Relaxed surfaces of Ga3Ni2Li (P4/mmm)

Miller indices refer to the conventional cell with roughly a = 2.9 Å, c = 8.9 Å. A slab's termination, or an adsorbate's site, needn't be the most stable one. Unless it was free, the lattice is the bulk crystal's, which may come from another functional.

A (001) slab (3 Ga, 1 Li and 2 Ni atoms), relaxed in RPBE with the first 3 atoms held:
6
Lattice="3.0618 0 0 0 3.0618 0 0 0 21.1292" pbc="T T F"
Ga 0 0 5.731
Ni 1.531 1.531 7.13
Ga 0 0 8.552
Ni 1.531 1.531 9.908
Ga 0 0 11.382
Li 1.531 1.531 12.989

A (001) slab with H added as an adsorbate (12 Ga, 1 H, 4 Li and 8 Ni atoms), relaxed in RPBE with the first 12 atoms held:
25
Lattice="6.1237 0 0 0 6.1237 0 0 0 21.1292" pbc="T T F"
Li 1.531 1.531 5.599
Li 4.593 1.531 5.599
Li 1.531 4.593 5.599
Li 4.593 4.593 5.599
Ga 0 0 7.214
Ga 3.062 0 7.214
Ga 0 3.062 7.214
Ga 3.062 3.062 7.214
Ni 1.531 1.531 8.659
Ni 4.593 1.531 8.659
Ni 1.531 4.593 8.659
Ni 4.593 4.593 8.659
Ga 6.111 0.013 10.019
Ga 0.01 3.051 9.989
Ga 3.073 6.114 9.989
Ga 3.058 3.066 10.056
Ni 1.521 1.442 11.471
Ni 4.618 1.505 11.488
Ni 4.681 4.603 11.471
Ni 1.459 4.665 11.454
Ga 0.048 3.033 12.755
Ga 3.048 3.076 12.84
Ga 3.091 6.076 12.755
Ga 6.119 0.004 12.994
H 0.007 6.117 14.569

A (001) slab with H added as an adsorbate (12 Ga, 1 H, 4 Li and 8 Ni atoms), relaxed in RPBE with the first 12 atoms held:
25
Lattice="6.1237 0 0 0 6.1237 0 0 0 21.1292" pbc="T T F"
Ga 0 0 5.731
Ga 3.062 0 5.731
Ga 0 3.062 5.731
Ga 3.062 3.062 5.731
Ni 1.531 1.531 7.13
Ni 4.593 1.531 7.13
Ni 1.531 4.593 7.13
Ni 4.593 4.593 7.13
Ga 0 0 8.552
Ga 3.062 0 8.552
Ga 0 3.062 8.552
Ga 3.062 3.062 8.552
Ni 1.534 1.534 9.973
Ni 4.59 1.534 9.973
Ni 1.534 4.59 9.973
Ni 4.59 4.59 9.973
Ga 0 0 11.224
Ga 3.062 0 11.402
Ga 0 3.062 11.402
Ga 3.062 3.062 11.415
Li 1.521 1.521 13.012
Li 4.603 1.521 13.012
Li 1.521 4.603 13.012
Li 4.603 4.603 13.012
H 0 0 13.07

A (001) slab (12 Ga, 4 Li and 8 Ni atoms), relaxed in RPBE with the first 12 atoms held:
24
Lattice="6.1237 0 0 0 6.1237 0 0 0 21.1292" pbc="T T F"
Li 1.531 1.531 5.599
Li 4.593 1.531 5.599
Li 1.531 4.593 5.599
Li 4.593 4.593 5.599
Ga 0 0 7.214
Ga 3.062 0 7.214
Ga 0 3.062 7.214
Ga 3.062 3.062 7.214
Ni 1.531 1.531 8.659
Ni 4.593 1.531 8.659
Ni 1.531 4.593 8.659
Ni 4.593 4.593 8.659
Ga 6.085 0.039 10.028
Ga 0.039 3.024 10.027
Ga 3.023 3.101 10.024
Ga 3.1 6.084 10.027
Ni 1.656 1.405 11.486
Ni 4.466 1.657 11.482
Ni 4.718 4.468 11.486
Ni 1.403 4.721 11.493
Ga 0.102 2.958 12.846
Ga 2.959 3.165 12.84
Ga 3.166 6.021 12.846
Ga 6.016 0.108 12.853

A (001) slab with CO added as an adsorbate (1 C, 12 Ga, 4 Li, 8 Ni and 1 O atoms), relaxed in RPBE with the first 12 atoms held:
26
Lattice="6.1237 0 0 0 6.1237 0 0 0 21.1292" pbc="T T F"
Li 1.531 1.531 5.599
Li 4.593 1.531 5.599
Li 1.531 4.593 5.599
Li 4.593 4.593 5.599
Ga 0 0 7.214
Ga 3.062 0 7.214
Ga 0 3.062 7.214
Ga 3.062 3.062 7.214
Ni 1.531 1.531 8.659
Ni 4.593 1.531 8.659
Ni 1.531 4.593 8.659
Ni 4.593 4.593 8.659
Ga 3.062 0.003 10.032
Ga 0 0.055 10.033
Ga 0 3.007 10.033
Ga 3.062 3.059 10.032
Ni 1.411 4.593 11.356
Ni 4.713 4.593 11.357
Ni 1.558 1.531 11.571
Ni 4.566 1.531 11.571
Ga 3.062 3.188 12.796
Ga 3.062 5.998 12.796
Ga 0 3.075 12.96
Ga 0 6.11 12.96
C 0 4.593 14.589
O 6.122 4.593 15.766

A (001) slab with CO added as an adsorbate (1 C, 12 Ga, 4 Li, 8 Ni and 1 O atoms), relaxed in RPBE with the first 12 atoms held:
26
Lattice="6.1237 0 0 0 6.1237 0 0 0 21.1292" pbc="T T F"
Ga 0 0 5.731
Ga 3.062 0 5.731
Ga 0 3.062 5.731
Ga 3.062 3.062 5.731
Ni 1.531 1.531 7.13
Ni 4.593 1.531 7.13
Ni 1.531 4.593 7.13
Ni 4.593 4.593 7.13
Ga 0 0 8.552
Ga 3.062 0 8.552
Ga 0 3.062 8.552
Ga 3.062 3.062 8.552
Ni 1.531 1.531 9.917
Ni 4.592 1.531 9.904
Ni 1.531 4.592 9.904
Ni 4.593 4.593 9.914
Ga 3.071 3.071 11.385
Ga 6.115 3.071 11.384
Ga 3.071 6.115 11.384
Ga 6.115 6.115 11.382
Li 1.531 1.531 12.972
Li 4.593 1.531 13.005
Li 1.531 4.593 13.005
Li 4.594 4.594 13.117
C 4.632 4.632 15.218
O 4.658 4.658 16.369

A (001) slab with CO added as an adsorbate (1 C, 12 Ga, 4 Li, 8 Ni and 1 O atoms), relaxed in RPBE with the first 12 atoms held:
26
Lattice="6.1237 0 0 0 6.1237 0 0 0 21.1292" pbc="T T F"
Li 1.531 1.531 5.599
Li 4.593 1.531 5.599
Li 1.531 4.593 5.599
Li 4.593 4.593 5.599
Ga 0 0 7.214
Ga 3.062 0 7.214
Ga 0 3.062 7.214
Ga 3.062 3.062 7.214
Ni 1.531 1.531 8.659
Ni 4.593 1.531 8.659
Ni 1.531 4.593 8.659
Ni 4.593 4.593 8.659
Ga 3.012 0.05 9.978
Ga 3.067 3.006 10.048
Ga 0.056 6.119 10.048
Ga 6.107 3.078 10.056
Ni 4.473 4.712 11.312
Ni 4.649 1.424 11.47
Ni 1.638 4.537 11.47
Ni 1.428 1.634 11.622
Ga 3.006 0.056 12.804
Ga 3.163 3.088 12.931
Ga 5.981 3.205 12.864
Ga 6.098 6.022 12.931
C 3.522 5.663 14.807
O 3.523 5.663 15.963

A (001) slab with CO added as an adsorbate (1 C, 12 Ga, 4 Li, 8 Ni and 1 O atoms), relaxed in RPBE with the first 12 atoms held:
26
Lattice="6.1237 0 0 0 6.1237 0 0 0 21.1292" pbc="T T F"
Li 1.531 1.531 5.599
Li 4.593 1.531 5.599
Li 1.531 4.593 5.599
Li 4.593 4.593 5.599
Ga 0 0 7.214
Ga 3.062 0 7.214
Ga 0 3.062 7.214
Ga 3.062 3.062 7.214
Ni 1.531 1.531 8.659
Ni 4.593 1.531 8.659
Ni 1.531 4.593 8.659
Ni 4.593 4.593 8.659
Ga 3.071 3.071 10.029
Ga 6.114 3.071 10.029
Ga 3.071 6.114 10.028
Ga 6.114 6.114 10.028
Ni 4.593 1.53 11.368
Ni 1.531 4.592 11.368
Ni 4.593 4.59 11.702
Ga 0.068 0.068 12.814
Ga 2.993 0.068 12.814
Ga 0.07 2.991 12.815
Ga 2.992 2.991 12.815
Ni 1.531 1.527 14.014
C 1.531 1.499 15.799
O 1.531 1.48 16.957

A (001) slab (12 Ga, 4 Li and 8 Ni atoms), relaxed in RPBE with the first 12 atoms held:
24
Lattice="6.1237 0 0 0 6.1237 0 0 0 21.1292" pbc="T T F"
Li 1.531 1.531 5.599
Li 4.593 1.531 5.599
Li 1.531 4.593 5.599
Li 4.593 4.593 5.599
Ga 0 0 7.214
Ga 3.062 0 7.214
Ga 0 3.062 7.214
Ga 3.062 3.062 7.214
Ni 1.531 1.531 8.659
Ni 4.593 1.531 8.659
Ni 1.531 4.593 8.659
Ni 4.593 4.593 8.659
Ga 0 0.044 10.026
Ga 0 3.018 10.026
Ga 3.062 3.106 10.024
Ga 3.062 6.08 10.024
Ni 1.662 1.531 11.471
Ni 4.462 1.531 11.472
Ni 1.398 4.593 11.474
Ni 4.726 4.593 11.474
Ga 3.062 3.167 12.844
Ga 3.062 6.019 12.844
Ga 0 0.107 12.851
Ga 0 2.955 12.851
